Relaxed structures from a DFT study of these cases:
- a single Cu adatom on TiN(111), with a full layer of F in the places of the next N
- a 2-atom Cu cluster on TiN(111), with a full layer of F in the places of the next N
- a 3-atom Cu cluster on TiN(111), with a full layer of F in the places of the next N
- a 4-atom Cu cluster on TiN(111), with a full layer of F in the places of the next N
- a 5-atom Cu cluster on TiN(111), with a full layer of F in the places of the next N
- a 6-atom Cu cluster on TiN(111), with a full layer of F in the places of the next N

They can include metastable forms and reference structures, such as a clean host or a free molecule. Learned potentials proposed many of the starting structures, and made any amorphous part.

A clean slab (F12N36O12Ti48), relaxed in r2SCAN+rVV10 with the first 48 atoms held:
108
Lattice="10.3475 0 0 -5.1737 8.9612 0 0 0 27.9" pbc="T T F"
O 1.725 0 2
O 6.898 0 2
O -0.862 1.494 2
O 4.311 1.494 2
O 1.725 2.987 2
O 6.898 2.987 2
O -0.862 4.481 2
O 4.311 4.481 2
O -3.449 5.974 2
O 1.725 5.974 2
O -0.862 7.468 2
O 4.311 7.468 2
Ti 3.449 0 2.95
Ti 8.623 0 2.95
Ti 0.862 1.494 2.95
Ti 6.036 1.494 2.95
Ti -1.725 2.987 2.95
Ti 3.449 2.987 2.95
Ti 0.862 4.481 2.95
Ti 6.036 4.481 2.95
Ti -1.725 5.974 2.95
Ti 3.449 5.974 2.95
Ti -4.311 7.468 2.95
Ti 0.862 7.468 2.95
N 0 0 4.17
N 5.174 0 4.17
N 2.587 1.494 4.17
N 7.761 1.494 4.17
N 0 2.987 4.17
N 5.174 2.987 4.17
N -2.587 4.481 4.17
N 2.587 4.481 4.17
N 0 5.974 4.17
N 5.174 5.974 4.17
N -2.587 7.468 4.17
N 2.587 7.468 4.17
Ti 1.725 0 5.389
Ti 6.898 0 5.389
Ti -0.862 1.494 5.389
Ti 4.311 1.494 5.389
Ti 1.725 2.987 5.389
Ti 6.898 2.987 5.389
Ti -0.862 4.481 5.389
Ti 4.311 4.481 5.389
Ti -3.449 5.974 5.389
Ti 1.725 5.974 5.389
Ti -0.862 7.468 5.389
Ti 4.311 7.468 5.389
N 3.449 0 6.624
N 8.623 0 6.624
N 0.862 1.494 6.624
N 6.036 1.494 6.624
N -1.725 2.987 6.624
N 3.449 2.987 6.624
N 0.862 4.481 6.624
N 6.036 4.481 6.624
N -1.725 5.974 6.624
N 3.449 5.974 6.624
N -4.311 7.468 6.624
N 0.862 7.468 6.624
Ti 0 0 7.873
Ti 5.174 0 7.873
Ti 2.587 1.494 7.873
Ti 7.761 1.494 7.873
Ti 0 2.987 7.873
Ti 5.174 2.987 7.873
Ti -2.587 4.481 7.873
Ti 2.587 4.481 7.873
Ti 0 5.974 7.873
Ti 5.174 5.974 7.873
Ti -2.587 7.468 7.873
Ti 2.587 7.468 7.873
N 1.725 0 9.081
N 6.898 0 9.081
N -0.862 1.494 9.081
N 4.311 1.494 9.081
N 1.725 2.987 9.081
N 6.898 2.987 9.081
N -0.862 4.481 9.081
N 4.311 4.481 9.081
N -3.449 5.974 9.081
N 1.725 5.974 9.081
N -0.862 7.468 9.081
N 4.311 7.468 9.081
Ti 3.449 0 10.168
Ti 8.623 0 10.168
Ti 0.862 1.494 10.168
Ti 6.036 1.494 10.168
Ti -1.725 2.987 10.168
Ti 3.449 2.987 10.168
Ti 0.862 4.481 10.168
Ti 6.036 4.481 10.168
Ti -1.725 5.974 10.168
Ti 3.449 5.974 10.168
Ti -4.311 7.468 10.168
Ti 0.862 7.468 10.168
F 0 0 11.42
F 5.174 0 11.42
F 2.587 1.494 11.42
F 7.761 1.494 11.42
F 0 2.987 11.42
F 5.174 2.987 11.42
F -2.587 4.481 11.42
F 2.587 4.481 11.42
F 0 5.974 11.42
F 5.174 5.974 11.42
F -2.587 7.468 11.42
F 2.587 7.468 11.42

A slab (CuF12N36O12Ti48), relaxed in r2SCAN+rVV10 with the first 48 atoms held:
109
Lattice="10.3475 0 0 -5.1737 8.9612 0 0 0 27.9" pbc="T T F"
O 1.725 0 2
O 6.898 0 2
O -0.862 1.494 2
O 4.311 1.494 2
O 1.725 2.987 2
O 6.898 2.987 2
O -0.862 4.481 2
O 4.311 4.481 2
O -3.449 5.974 2
O 1.725 5.974 2
O -0.862 7.468 2
O 4.311 7.468 2
Ti 3.449 0 2.95
Ti 8.623 0 2.95
Ti 0.862 1.494 2.95
Ti 6.036 1.494 2.95
Ti -1.725 2.987 2.95
Ti 3.449 2.987 2.95
Ti 0.862 4.481 2.95
Ti 6.036 4.481 2.95
Ti -1.725 5.974 2.95
Ti 3.449 5.974 2.95
Ti -4.312 7.468 2.95
Ti 0.862 7.468 2.95
N 0 0 4.17
N 5.174 0 4.17
N 2.587 1.494 4.17
N 7.761 1.494 4.17
N 0 2.987 4.17
N 5.174 2.987 4.17
N -2.587 4.481 4.17
N 2.587 4.481 4.17
N 0 5.974 4.17
N 5.174 5.974 4.17
N -2.587 7.468 4.17
N 2.587 7.468 4.17
Ti 1.725 0 5.389
Ti 6.898 0 5.389
Ti -0.862 1.494 5.389
Ti 4.311 1.494 5.389
Ti 1.725 2.987 5.389
Ti 6.898 2.987 5.389
Ti -0.862 4.481 5.389
Ti 4.311 4.481 5.389
Ti -3.449 5.974 5.389
Ti 1.725 5.974 5.389
Ti -0.862 7.468 5.389
Ti 4.311 7.468 5.389
N 3.453 0.008 6.619
N 0.867 1.501 6.619
N 6.034 1.497 6.633
N 3.45 2.99 6.627
N 8.614 2.988 6.619
N 0.866 4.481 6.633
N 6.033 4.481 6.628
N -1.733 5.974 6.618
N 3.451 5.972 6.628
N 0.867 7.46 6.619
N 6.034 7.464 6.633
N 3.453 8.954 6.618
Ti 0.003 0.018 7.856
Ti 2.588 1.497 7.86
Ti 7.775 1.482 7.857
Ti -0.017 2.98 7.856
Ti 5.168 2.998 7.891
Ti 2.599 4.481 7.891
Ti 7.757 4.48 7.86
Ti -0.017 5.981 7.857
Ti 5.168 5.964 7.894
Ti -2.573 7.479 7.856
Ti 2.588 7.464 7.86
Ti 0.002 8.943 7.856
N -0.862 1.494 9.029
N 4.311 4.481 9.039
N -0.862 7.468 9.029
N 1.748 0.041 9.065
N 4.303 1.526 9.122
N 1.757 2.996 9.122
N 6.874 3.011 9.121
N -0.909 4.481 9.067
N 1.758 5.965 9.121
N 6.874 5.951 9.123
N 4.303 7.435 9.123
N 1.748 8.921 9.067
Ti 6.071 1.434 10.14
Ti 0.793 4.481 10.14
Ti -4.276 7.529 10.141
Ti 8.664 0.027 10.158
Ti 0.819 1.515 10.158
Ti 8.625 2.939 10.158
Ti -1.722 6.023 10.158
Ti 0.819 7.446 10.158
Ti -1.684 8.934 10.158
Ti 3.507 3.088 10.288
Ti 5.922 4.48 10.287
Ti 3.506 5.875 10.287
F 0.022 0.044 11.421
F 2.584 1.488 11.367
F 7.787 1.453 11.421
F -0.049 2.985 11.419
F -2.581 4.48 11.368
F -0.048 5.976 11.421
F -2.56 7.509 11.421
F 2.583 7.473 11.368
F 0.022 8.918 11.419
F 5.378 2.626 11.538
F 2.172 4.476 11.538
F 5.382 6.335 11.538
Cu 4.313 4.484 12.422

A slab (CuF12N36O12Ti48, net moment 1 μB), relaxed in r2SCAN+rVV10 with the first 48 atoms held:
109
Lattice="10.3475 0 0 -5.1737 8.9612 0 0 0 27.9" pbc="T T F"
O 1.725 0 2
O 6.898 0 2
O -0.862 1.494 2
O 4.311 1.494 2
O 1.725 2.987 2
O 6.898 2.987 2
O -0.862 4.481 2
O 4.311 4.481 2
O -3.449 5.974 2
O 1.725 5.974 2
O -0.862 7.468 2
O 4.311 7.468 2
Ti 3.449 0 2.95
Ti 8.623 0 2.95
Ti 0.862 1.494 2.95
Ti 6.036 1.494 2.95
Ti -1.725 2.987 2.95
Ti 3.449 2.987 2.95
Ti 0.862 4.481 2.95
Ti 6.036 4.481 2.95
Ti -1.725 5.974 2.95
Ti 3.449 5.974 2.95
Ti -4.312 7.468 2.95
Ti 0.862 7.468 2.95
N 0 0 4.17
N 5.174 0 4.17
N 2.587 1.494 4.17
N 7.761 1.494 4.17
N 0 2.987 4.17
N 5.174 2.987 4.17
N -2.587 4.481 4.17
N 2.587 4.481 4.17
N 0 5.974 4.17
N 5.174 5.974 4.17
N -2.587 7.468 4.17
N 2.587 7.468 4.17
Ti 1.725 0 5.389
Ti 6.898 0 5.389
Ti -0.862 1.494 5.389
Ti 4.311 1.494 5.389
Ti 1.725 2.987 5.389
Ti 6.898 2.987 5.389
Ti -0.862 4.481 5.389
Ti 4.311 4.481 5.389
Ti -3.449 5.974 5.389
Ti 1.725 5.974 5.389
Ti -0.862 7.468 5.389
Ti 4.311 7.468 5.389
N 3.449 0 6.624
N 8.623 0 6.624
N 0.863 1.494 6.624
N 6.036 1.494 6.625
N -1.725 2.987 6.625
N 3.449 2.987 6.624
N 0.862 4.481 6.625
N 6.036 4.481 6.625
N -1.725 5.974 6.624
N 3.449 5.974 6.624
N -4.312 7.468 6.624
N 0.862 7.468 6.624
Ti 0 0 7.873
Ti 5.173 0 7.873
Ti 2.587 1.494 7.873
Ti 7.76 1.494 7.874
Ti -0.001 2.988 7.874
Ti 5.174 2.987 7.874
Ti -2.587 4.48 7.874
Ti 2.587 4.481 7.873
Ti -0.001 5.974 7.874
Ti 5.174 5.974 7.874
Ti -2.587 7.467 7.874
Ti 2.587 7.468 7.873
N 1.725 0 9.082
N 6.899 0 9.081
N -0.862 1.492 9.079
N 4.311 1.494 9.081
N 1.724 2.987 9.081
N 6.899 2.988 9.086
N -0.863 4.481 9.084
N 4.31 4.48 9.079
N -3.448 5.974 9.084
N 1.724 5.975 9.082
N -0.862 7.468 9.08
N 4.311 7.467 9.081
Ti 3.451 0 10.169
Ti 0.861 1.494 10.169
Ti 6.035 1.491 10.17
Ti -1.718 2.981 10.166
Ti 3.447 2.988 10.169
Ti 0.863 4.48 10.169
Ti 6.027 4.483 10.166
Ti -1.721 5.981 10.168
Ti 3.45 5.973 10.169
Ti -4.312 7.468 10.169
Ti 0.861 7.469 10.169
Ti 3.451 8.96 10.169
F 0.001 -0.001 11.419
F 5.174 0.001 11.421
F 2.586 1.493 11.417
F 7.762 1.49 11.422
F 0.001 2.987 11.422
F 5.17 2.986 11.422
F 2.586 4.481 11.419
F 0.002 5.976 11.419
F 5.174 5.975 11.422
F -2.587 7.47 11.42
F 2.587 7.467 11.418
F 7.759 4.478 11.455
Cu 7.28 3.652 13.583

A clean slab (F12N36O12Ti48), relaxed in RPBE with the first 48 atoms held:
108
Lattice="10.3475 0 0 -5.1737 8.9612 0 0 0 27.9" pbc="T T F"
O 1.725 0 2
O 6.898 0 2
O -0.862 1.494 2
O 4.311 1.494 2
O 1.725 2.987 2
O 6.898 2.987 2
O -0.862 4.481 2
O 4.311 4.481 2
O -3.449 5.974 2
O 1.725 5.974 2
O -0.862 7.468 2
O 4.311 7.468 2
Ti 3.449 0 2.95
Ti 8.623 0 2.95
Ti 0.862 1.494 2.95
Ti 6.036 1.494 2.95
Ti -1.725 2.987 2.95
Ti 3.449 2.987 2.95
Ti 0.862 4.481 2.95
Ti 6.036 4.481 2.95
Ti -1.725 5.974 2.95
Ti 3.449 5.974 2.95
Ti -4.311 7.468 2.95
Ti 0.862 7.468 2.95
N 0 0 4.17
N 5.174 0 4.17
N 2.587 1.494 4.17
N 7.761 1.494 4.17
N 0 2.987 4.17
N 5.174 2.987 4.17
N -2.587 4.481 4.17
N 2.587 4.481 4.17
N 0 5.974 4.17
N 5.174 5.974 4.17
N -2.587 7.468 4.17
N 2.587 7.468 4.17
Ti 1.725 0 5.389
Ti 6.898 0 5.389
Ti -0.862 1.494 5.389
Ti 4.311 1.494 5.389
Ti 1.725 2.987 5.389
Ti 6.898 2.987 5.389
Ti -0.862 4.481 5.389
Ti 4.311 4.481 5.389
Ti -3.449 5.974 5.389
Ti 1.725 5.974 5.389
Ti -0.862 7.468 5.389
Ti 4.311 7.468 5.389
N 3.449 0 6.659
N 8.623 0 6.659
N 0.862 1.494 6.659
N 6.036 1.494 6.659
N -1.725 2.987 6.659
N 3.449 2.987 6.659
N 0.862 4.481 6.659
N 6.036 4.481 6.659
N -1.725 5.974 6.659
N 3.449 5.974 6.659
N -4.311 7.468 6.659
N 0.862 7.468 6.659
Ti 0 0 7.925
Ti 5.174 0 7.925
Ti 2.587 1.494 7.925
Ti 7.761 1.494 7.925
Ti 0 2.987 7.925
Ti 5.174 2.987 7.925
Ti -2.587 4.481 7.925
Ti 2.587 4.481 7.925
Ti 0 5.974 7.925
Ti 5.174 5.974 7.925
Ti -2.587 7.468 7.925
Ti 2.587 7.468 7.925
N 1.725 0 9.159
N 6.898 0 9.159
N -0.862 1.494 9.159
N 4.311 1.494 9.159
N 1.725 2.987 9.159
N 6.898 2.987 9.159
N -0.862 4.481 9.159
N 4.311 4.481 9.159
N -3.449 5.974 9.159
N 1.725 5.974 9.159
N -0.862 7.468 9.159
N 4.311 7.468 9.159
Ti 3.449 0 10.269
Ti 8.623 0 10.269
Ti 0.862 1.494 10.269
Ti 6.036 1.494 10.269
Ti -1.725 2.987 10.269
Ti 3.449 2.987 10.269
Ti 0.862 4.481 10.269
Ti 6.036 4.481 10.269
Ti -1.725 5.974 10.269
Ti 3.449 5.974 10.269
Ti -4.311 7.468 10.269
Ti 0.862 7.468 10.269
F 0 0 11.574
F 5.174 0 11.574
F 2.587 1.494 11.574
F 7.761 1.494 11.574
F 0 2.987 11.574
F 5.174 2.987 11.574
F -2.587 4.481 11.574
F 2.587 4.481 11.574
F 0 5.974 11.574
F 5.174 5.974 11.574
F -2.587 7.468 11.574
F 2.587 7.468 11.574

A slab (CuF12N36O12Ti48, net moment 1 μB), relaxed in RPBE with the first 48 atoms held:
109
Lattice="10.3475 0 0 -5.1737 8.9612 0 0 0 27.9" pbc="T T F"
O 1.725 0 2
O 6.898 0 2
O -0.862 1.494 2
O 4.311 1.494 2
O 1.725 2.987 2
O 6.898 2.987 2
O -0.862 4.481 2
O 4.311 4.481 2
O -3.449 5.974 2
O 1.725 5.974 2
O -0.862 7.468 2
O 4.311 7.468 2
Ti 3.449 0 2.95
Ti 8.623 0 2.95
Ti 0.862 1.494 2.95
Ti 6.036 1.494 2.95
Ti -1.725 2.987 2.95
Ti 3.449 2.987 2.95
Ti 0.862 4.481 2.95
Ti 6.036 4.481 2.95
Ti -1.725 5.974 2.95
Ti 3.449 5.974 2.95
Ti -4.312 7.468 2.95
Ti 0.862 7.468 2.95
N 0 0 4.17
N 5.174 0 4.17
N 2.587 1.494 4.17
N 7.761 1.494 4.17
N 0 2.987 4.17
N 5.174 2.987 4.17
N -2.587 4.481 4.17
N 2.587 4.481 4.17
N 0 5.974 4.17
N 5.174 5.974 4.17
N -2.587 7.468 4.17
N 2.587 7.468 4.17
Ti 1.725 0 5.389
Ti 6.898 0 5.389
Ti -0.862 1.494 5.389
Ti 4.311 1.494 5.389
Ti 1.725 2.987 5.389
Ti 6.898 2.987 5.389
Ti -0.862 4.481 5.389
Ti 4.311 4.481 5.389
Ti -3.449 5.974 5.389
Ti 1.725 5.974 5.389
Ti -0.862 7.468 5.389
Ti 4.311 7.468 5.389
N 3.449 0 6.66
N 8.623 0 6.659
N 0.863 1.493 6.659
N 6.036 1.493 6.659
N -1.725 2.987 6.659
N 3.449 2.987 6.659
N 0.862 4.481 6.659
N 6.036 4.48 6.659
N -1.725 5.974 6.659
N 3.449 5.974 6.66
N -4.311 7.468 6.659
N 0.862 7.468 6.659
Ti 5.173 -0.001 7.926
Ti 2.587 1.494 7.925
Ti 7.76 1.492 7.924
Ti 0 2.987 7.924
Ti 5.173 2.986 7.924
Ti -2.587 4.48 7.923
Ti 2.586 4.48 7.925
Ti -0.001 5.974 7.924
Ti 5.173 5.974 7.924
Ti -2.587 7.467 7.924
Ti 2.587 7.468 7.925
Ti -5.174 8.96 7.925
N 1.725 0 9.161
N 4.311 1.493 9.161
N 9.485 1.492 9.158
N 1.724 2.987 9.16
N 6.898 2.986 9.159
N -0.863 4.481 9.158
N 4.309 4.48 9.158
N -3.449 5.974 9.158
N 1.724 5.974 9.161
N -0.862 7.468 9.159
N 4.311 7.468 9.16
N 1.724 8.96 9.161
Ti 8.623 0 10.27
Ti 0.861 1.494 10.269
Ti 6.036 1.493 10.269
Ti -1.723 2.985 10.266
Ti 3.449 2.987 10.27
Ti 0.86 4.48 10.27
Ti 6.033 4.481 10.266
Ti -1.724 5.976 10.268
Ti 3.45 5.973 10.269
Ti -4.311 7.466 10.27
Ti 0.861 7.467 10.271
Ti -1.724 8.959 10.272
F 5.175 0.001 11.573
F 2.586 1.493 11.572
F 7.761 1.497 11.578
F -0.004 2.987 11.577
F 5.175 2.989 11.577
F 2.585 4.481 11.572
F 7.76 4.478 11.569
F -0.006 5.97 11.581
F 5.175 5.971 11.578
F -2.588 7.461 11.583
F 2.587 7.467 11.572
F -5.173 8.96 11.572
Cu 7.725 4.155 14.916

A clean slab (F12N36O12Ti48), relaxed in PBEsol with the first 48 atoms held:
108
Lattice="10.3475 0 0 -5.1737 8.9612 0 0 0 27.9" pbc="T T F"
O 1.725 0 2
O 6.898 0 2
O -0.862 1.494 2
O 4.311 1.494 2
O 1.725 2.987 2
O 6.898 2.987 2
O -0.862 4.481 2
O 4.311 4.481 2
O -3.449 5.974 2
O 1.725 5.974 2
O -0.862 7.468 2
O 4.311 7.468 2
Ti 3.449 0 2.95
Ti 8.623 0 2.95
Ti 0.862 1.494 2.95
Ti 6.036 1.494 2.95
Ti -1.725 2.987 2.95
Ti 3.449 2.987 2.95
Ti 0.862 4.481 2.95
Ti 6.036 4.481 2.95
Ti -1.725 5.974 2.95
Ti 3.449 5.974 2.95
Ti -4.311 7.468 2.95
Ti 0.862 7.468 2.95
N 0 0 4.17
N 5.174 0 4.17
N 2.587 1.494 4.17
N 7.761 1.494 4.17
N 0 2.987 4.17
N 5.174 2.987 4.17
N -2.587 4.481 4.17
N 2.587 4.481 4.17
N 0 5.974 4.17
N 5.174 5.974 4.17
N -2.587 7.468 4.17
N 2.587 7.468 4.17
Ti 1.725 0 5.389
Ti 6.898 0 5.389
Ti -0.862 1.494 5.389
Ti 4.311 1.494 5.389
Ti 1.725 2.987 5.389
Ti 6.898 2.987 5.389
Ti -0.862 4.481 5.389
Ti 4.311 4.481 5.389
Ti -3.449 5.974 5.389
Ti 1.725 5.974 5.389
Ti -0.862 7.468 5.389
Ti 4.311 7.468 5.389
N 3.449 0 6.612
N 8.623 0 6.612
N 0.862 1.494 6.612
N 6.036 1.494 6.612
N -1.725 2.987 6.612
N 3.449 2.987 6.612
N 0.862 4.481 6.612
N 6.036 4.481 6.612
N -1.725 5.974 6.612
N 3.449 5.974 6.612
N -4.311 7.468 6.612
N 0.862 7.468 6.612
Ti 0 0 7.849
Ti 5.174 0 7.849
Ti 2.587 1.494 7.849
Ti 7.761 1.494 7.849
Ti 0 2.987 7.849
Ti 5.174 2.987 7.849
Ti -2.587 4.481 7.849
Ti 2.587 4.481 7.849
Ti 0 5.974 7.849
Ti 5.174 5.974 7.849
Ti -2.587 7.468 7.849
Ti 2.587 7.468 7.849
N 1.725 0 9.05
N 6.898 0 9.05
N -0.862 1.494 9.05
N 4.311 1.494 9.05
N 1.725 2.987 9.05
N 6.898 2.987 9.05
N -0.862 4.481 9.05
N 4.311 4.481 9.05
N -3.449 5.974 9.05
N 1.725 5.974 9.05
N -0.862 7.468 9.05
N 4.311 7.468 9.05
Ti 3.449 0 10.124
Ti 8.623 0 10.124
Ti 0.862 1.494 10.124
Ti 6.036 1.494 10.124
Ti -1.725 2.987 10.124
Ti 3.449 2.987 10.124
Ti 0.862 4.481 10.124
Ti 6.036 4.481 10.124
Ti -1.725 5.974 10.124
Ti 3.449 5.974 10.124
Ti -4.311 7.468 10.124
Ti 0.862 7.468 10.124
F 0 0 11.377
F 5.174 0 11.377
F 2.587 1.494 11.377
F 7.761 1.494 11.377
F 0 2.987 11.377
F 5.174 2.987 11.377
F -2.587 4.481 11.377
F 2.587 4.481 11.377
F 0 5.974 11.377
F 5.174 5.974 11.377
F -2.587 7.468 11.377
F 2.587 7.468 11.377

A slab (CuF12N36O12Ti48, net moment 0.9 μB), relaxed in PBEsol with the first 48 atoms held:
109
Lattice="10.3475 0 0 -5.1737 8.9612 0 0 0 27.9" pbc="T T F"
O 1.725 0 2
O 6.898 0 2
O -0.862 1.494 2
O 4.311 1.494 2
O 1.725 2.987 2
O 6.898 2.987 2
O -0.862 4.481 2
O 4.311 4.481 2
O -3.449 5.974 2
O 1.725 5.974 2
O -0.862 7.468 2
O 4.311 7.468 2
Ti 3.449 0 2.95
Ti 8.623 0 2.95
Ti 0.862 1.494 2.95
Ti 6.036 1.494 2.95
Ti -1.725 2.987 2.95
Ti 3.449 2.987 2.95
Ti 0.862 4.481 2.95
Ti 6.036 4.481 2.95
Ti -1.725 5.974 2.95
Ti 3.449 5.974 2.95
Ti -4.312 7.468 2.95
Ti 0.862 7.468 2.95
N 0 0 4.17
N 5.174 0 4.17
N 2.587 1.494 4.17
N 7.761 1.494 4.17
N 0 2.987 4.17
N 5.174 2.987 4.17
N -2.587 4.481 4.17
N 2.587 4.481 4.17
N 0 5.974 4.17
N 5.174 5.974 4.17
N -2.587 7.468 4.17
N 2.587 7.468 4.17
Ti 1.725 0 5.389
Ti 6.898 0 5.389
Ti -0.862 1.494 5.389
Ti 4.311 1.494 5.389
Ti 1.725 2.987 5.389
Ti 6.898 2.987 5.389
Ti -0.862 4.481 5.389
Ti 4.311 4.481 5.389
Ti -3.449 5.974 5.389
Ti 1.725 5.974 5.389
Ti -0.862 7.468 5.389
Ti 4.311 7.468 5.389
N 3.449 0 6.612
N 8.623 0 6.612
N 0.862 1.494 6.612
N 6.036 1.494 6.613
N -1.725 2.988 6.612
N 3.45 2.987 6.612
N 0.863 4.481 6.612
N 6.037 4.481 6.612
N -1.725 5.974 6.612
N 3.45 5.974 6.612
N -4.312 7.468 6.612
N 0.862 7.467 6.612
Ti -0.001 0.001 7.849
Ti 5.173 -0.001 7.849
Ti 2.587 1.494 7.849
Ti 7.76 1.495 7.85
Ti 5.175 2.987 7.85
Ti 2.588 4.481 7.849
Ti -0.001 5.973 7.85
Ti -2.587 7.467 7.85
Ti 2.587 7.468 7.849
Ti -0.001 2.988 7.85
Ti -2.587 4.481 7.851
Ti 5.175 5.974 7.85
N 6.899 0 9.049
N -0.863 1.494 9.049
N 4.311 1.494 9.049
N 1.725 2.987 9.05
N 4.312 4.481 9.049
N -0.863 7.467 9.049
N 4.311 7.468 9.05
N 1.725 0 9.051
N 6.899 2.989 9.056
N -0.864 4.481 9.053
N -3.448 5.973 9.054
N 1.725 5.974 9.051
Ti 3.451 0 10.124
Ti 8.624 -0.001 10.124
Ti 0.861 1.494 10.124
Ti 6.035 1.491 10.125
Ti -1.719 2.981 10.125
Ti 3.448 2.988 10.124
Ti 0.863 4.48 10.125
Ti 6.028 4.483 10.125
Ti -1.721 5.98 10.125
Ti 3.45 5.974 10.124
Ti -4.313 7.468 10.125
Ti 0.861 7.47 10.124
F 0.001 0 11.377
F 5.174 0.001 11.378
F 2.586 1.493 11.375
F 7.76 1.49 11.382
F 0.001 2.987 11.381
F 5.171 2.985 11.382
F 2.586 4.481 11.377
F 7.757 4.475 11.429
F 0.003 5.977 11.377
F 5.173 5.976 11.381
F -2.587 7.471 11.377
F 2.587 7.467 11.375
Cu 7.288 3.661 13.56

A slab (Cu2F12N36O12Ti48), relaxed in r2SCAN+rVV10 with the first 48 atoms held:
110
Lattice="10.3475 0 0 -5.1737 8.9612 0 0 0 27.9" pbc="T T F"
O 1.725 0 2
O 6.898 0 2
O -0.862 1.494 2
O 4.311 1.494 2
O 1.725 2.987 2
O 6.898 2.987 2
O -0.862 4.481 2
O 4.311 4.481 2
O -3.449 5.974 2
O 1.725 5.974 2
O -0.862 7.468 2
O 4.311 7.468 2
Ti 3.449 0 2.95
Ti 8.623 0 2.95
Ti 0.862 1.494 2.95
Ti 6.036 1.494 2.95
Ti -1.725 2.987 2.95
Ti 3.449 2.987 2.95
Ti 0.862 4.481 2.95
Ti 6.036 4.481 2.95
Ti -1.725 5.974 2.95
Ti 3.449 5.974 2.95
Ti -4.312 7.468 2.95
Ti 0.862 7.468 2.95
N 0 0 4.17
N 5.174 0 4.17
N 2.587 1.494 4.17
N 7.761 1.494 4.17
N 0 2.987 4.17
N 5.174 2.987 4.17
N -2.587 4.481 4.17
N 2.587 4.481 4.17
N 0 5.974 4.17
N 5.174 5.974 4.17
N -2.587 7.468 4.17
N 2.587 7.468 4.17
Ti 1.725 0 5.389
Ti 6.898 0 5.389
Ti -0.862 1.494 5.389
Ti 4.311 1.494 5.389
Ti 1.725 2.987 5.389
Ti 6.898 2.987 5.389
Ti -0.862 4.481 5.389
Ti 4.311 4.481 5.389
Ti -3.449 5.974 5.389
Ti 1.725 5.974 5.389
Ti -0.862 7.468 5.389
Ti 4.311 7.468 5.389
N 3.45 0.001 6.624
N 8.623 0.001 6.624
N 0.864 1.495 6.624
N 6.036 1.494 6.625
N -1.724 2.988 6.622
N 3.449 2.987 6.624
N 0.863 4.482 6.625
N 6.037 4.482 6.624
N -1.725 5.976 6.624
N 3.45 5.976 6.622
N -4.31 7.469 6.625
N 0.863 7.47 6.624
Ti 0.001 0.002 7.874
Ti 5.171 0 7.874
Ti 2.588 1.492 7.874
Ti 7.763 1.496 7.871
Ti -0.001 2.987 7.871
Ti 5.174 2.989 7.872
Ti -2.586 4.48 7.871
Ti 2.589 4.483 7.871
Ti 0 5.977 7.872
Ti 5.173 5.974 7.87
Ti -2.584 7.471 7.875
Ti 2.588 7.468 7.871
N 1.728 0.002 9.087
N 6.898 0 9.086
N -0.863 1.496 9.076
N 4.309 1.491 9.087
N 1.725 2.987 9.086
N 6.901 2.99 9.08
N -0.862 4.478 9.079
N 4.313 4.485 9.074
N -3.449 5.974 9.086
N 1.728 5.975 9.08
N -0.863 7.471 9.082
N 4.309 7.468 9.081
Ti 8.628 0.005 10.169
Ti 0.853 1.491 10.169
Ti 6.037 1.501 10.167
Ti -1.723 2.984 10.169
Ti 3.458 2.997 10.162
Ti 0.861 4.486 10.168
Ti 6.03 4.477 10.169
Ti -1.716 5.974 10.164
Ti 3.452 5.971 10.168
Ti 0.859 7.462 10.169
Ti 6.031 7.472 10.168
Ti -1.722 8.957 10.183
F -0.001 0 11.426
F 5.202 0.004 11.407
F 2.58 1.528 11.416
F 7.761 1.496 11.42
F 0.002 2.992 11.42
F 5.169 2.987 11.437
F -2.587 4.485 11.416
F 2.587 4.479 11.423
F -0.002 5.972 11.432
F 5.176 5.974 11.421
F -2.598 7.437 11.425
F 2.589 7.469 11.412
Cu 3.574 1.121 13.935
Cu -1.842 7.917 14.051
